Relaxed structures from a DFT study of these cases:
- tetrakis(dimethylamido)hafnium adsorbed on a full inhibitor layer of acetic acid (bound by AcOH + OH* → C2H3O2* + H2O; 3.8 per nm²) on a disordered RuO2 layer on Ru(0001), with 3.8 OH per nm² (a model of ruthenium's native oxide)
- the reaction [C2H3O2]* + Hf(NMe2)4 → NMe2* + [C2H3O2]Hf(NMe2)3* (Hf(NMe2)4 = tetrakis(dimethylamido)hafnium) at a full inhibitor layer of acetic acid (bound by AcOH + OH* → C2H3O2* + H2O; 3.8 per nm²) on a disordered RuO2 layer on Ru(0001), with 3.8 OH per nm² (a model of ruthenium's native oxide)
- the reaction Hf(NMe2)4 → C8H23HfN4* + H* (by C-H scission; Hf(NMe2)4 = tetrakis(dimethylamido)hafnium) at a full inhibitor layer of acetic acid (bound by AcOH + OH* → C2H3O2* + H2O; 3.8 per nm²) on a disordered RuO2 layer on Ru(0001), with 3.8 OH per nm² (a model of ruthenium's native oxide)
- tetrakis(dimethylamido)hafnium adsorbed on a full inhibitor layer of acetic acid (bound by AcOH + OH* → C2H3O2* + H2O; 3.8 per nm²), less one molecule per cell, on a disordered RuO2 layer on Ru(0001), with 3.8 OH per nm² (a model of ruthenium's native oxide)
- the reaction O-H* + Hf(NMe2)4 → O-Hf(NMe2)3* + HNMe2 (Hf(NMe2)4 = tetrakis(dimethylamido)hafnium) at a full inhibitor layer of acetic acid (bound by AcOH + OH* → C2H3O2* + H2O; 3.8 per nm²), less one molecule per cell, on a disordered RuO2 layer on Ru(0001), with 3.8 OH per nm² (a model of ruthenium's native oxide)

They can include metastable forms and reference structures, such as a clean host or a free molecule. Learned potentials proposed many of the starting structures, and made any amorphous part.

A slab (C10H16O40Ru91, net moment 2.6 μB), relaxed in r2SCAN+rVV10 with the first 25 atoms held:
157
Lattice="13.485 0 0 -6.7425 11.6784 0 0 0 25" pbc="T T F"
Ru 1.348 0.779 6
Ru 4.045 0.779 6
Ru 6.742 0.779 6
Ru 9.439 0.779 6
Ru 12.136 0.779 6
Ru 0 3.114 6
Ru 2.697 3.114 6
Ru 5.394 3.114 6
Ru 8.091 3.114 6
Ru 10.788 3.114 6
Ru -1.349 5.45 6
Ru 1.348 5.45 6
Ru 4.045 5.45 6
Ru 6.742 5.45 6
Ru 9.439 5.45 6
Ru -2.697 7.786 6
Ru 0 7.786 6
Ru 2.697 7.786 6
Ru 5.394 7.786 6
Ru 8.091 7.786 6
Ru -4.046 10.121 6
Ru -1.349 10.121 6
Ru 1.348 10.121 6
Ru 4.045 10.121 6
Ru 6.742 10.121 6
Ru 5.38 1.563 8.032
Ru 1.356 3.893 8.027
Ru 6.746 3.859 8.034
Ru 9.421 3.875 8.019
Ru -2.668 6.237 8.02
Ru -0.016 6.242 8.035
Ru 2.723 6.238 8.042
Ru 5.386 6.236 8.035
Ru 8.094 6.266 8.016
Ru -4.045 8.543 8.031
Ru 6.74 8.549 8.024
Ru 1.352 8.569 8.041
Ru -5.377 10.914 8.033
Ru -2.696 10.898 8.048
Ru 5.383 10.918 8.048
Ru 0.01 1.542 8.061
Ru 8.102 1.549 8.083
Ru 10.773 1.539 8.073
Ru 2.687 1.556 8.091
Ru -1.356 3.898 8.051
Ru 4.054 3.891 8.066
Ru -1.341 8.579 8.077
Ru 4.078 8.585 8.079
Ru -0.023 10.878 8.069
Ru 2.7 10.888 8.096
Ru 6.788 5.418 9.997
Ru 9.458 5.449 9.993
Ru 1.347 5.518 10.028
Ru 6.787 10.233 10.031
Ru 6.687 0.749 10.108
Ru 5.446 3.068 10.143
Ru 10.739 3.099 10.055
Ru -0.025 3.188 10.06
Ru 4.092 5.452 10.127
Ru -2.697 7.775 10.113
Ru 0.001 7.783 10.139
Ru 2.777 7.773 10.114
Ru -4.045 10.109 10.066
Ru 1.308 0.809 10.209
Ru 4.057 0.86 10.181
Ru 9.426 0.86 10.227
Ru 12.165 0.868 10.186
Ru 8.085 3.016 10.185
Ru 2.644 3.153 10.168
Ru -1.306 5.443 10.176
Ru 5.423 7.687 10.193
Ru 8.167 7.813 10.167
Ru 1.233 10.023 10.156
Ru -1.363 10.098 10.243
Ru 4.218 10.056 10.243
O 2.605 10.74 11.362
O -0.634 4.181 11.776
O 8.971 2.114 11.936
O 6.948 5.109 11.896
O 9.606 5.102 11.869
O 1.226 5.946 12.011
O -2.429 10.111 12.042
O 6.621 0.664 12.06
O 4.082 1.227 12.129
O 2.228 3.339 12.083
O 3.023 7.803 12.104
O 4.992 10.01 12.144
O 1.248 1.027 12.203
O 11.981 1.233 12.16
O 5.583 7.417 12.198
O 8.416 7.705 12.224
Ru -3.962 11.477 12.247
O 4.092 5.214 12.26
Ru 6.728 8.95 12.273
Ru 6.46 11.418 12.261
Ru 4.103 3.163 12.435
Ru 1.784 9.248 12.626
Ru 7.01 2.54 12.654
Ru -2.12 5.438 12.707
Ru -0.186 7.378 12.689
Ru -2.912 8.122 12.665
O -5.469 10.314 12.733
Ru -0.575 10.52 12.823
Ru 0.831 4.361 13.134
Ru 8.263 5.832 13.118
Ru 5.775 5.797 13.251
Ru 2.694 6.313 13.265
O 5.644 3.635 13.467
O -1.279 8.671 13.562
O 11.052 3.743 13.695
O 8.193 3.918 13.663
O -3.367 6.535 13.738
O -0.493 5.734 13.785
O 1.355 7.739 13.846
O 0.983 10.407 13.817
Ru 11.935 2.025 14.024
Ru 9.532 2.53 13.95
O 0.139 2.83 13.963
O 10.388 0.901 14.328
O 7.729 1.538 14.337
O -3.657 11.346 14.285
O 6.172 11.639 14.342
O 3.407 2.86 14.542
O 7.128 6.49 14.457
O 4.317 6.589 14.48
O 6.092 9.402 14.486
O -1.409 11.434 14.48
O 2.179 4.742 14.697
H 4.563 7.507 14.675
C -2.586 11.495 14.937
C 5.883 10.535 14.963
C 2.993 3.828 15.186
C 7.232 1.572 15.602
O 6.342 2.307 15.941
O 9.676 3.048 15.912
O 11.863 2.536 16.018
H 8.925 0.41 16.22
H 4.201 10.872 16.165
C 5.266 10.678 16.318
H 0.631 11.269 16.274
C 4.024 0.071 16.41
C 7.876 0.539 16.479
C 10.787 2.966 16.519
C 3.394 4.056 16.603
H 3.935 5.006 16.628
H 2.993 0.305 16.661
H 4.691 0.887 16.685
H 5.687 11.539 16.835
H 4.043 3.257 16.95
H 5.393 9.765 16.894
H -2.401 10.851 16.944
H 2.507 4.167 17.228
H 7.745 0.811 17.524
C 10.794 3.395 17.952
H 10.359 4.391 18.026
H -1.682 3.387 18.351
H 10.159 2.718 18.526
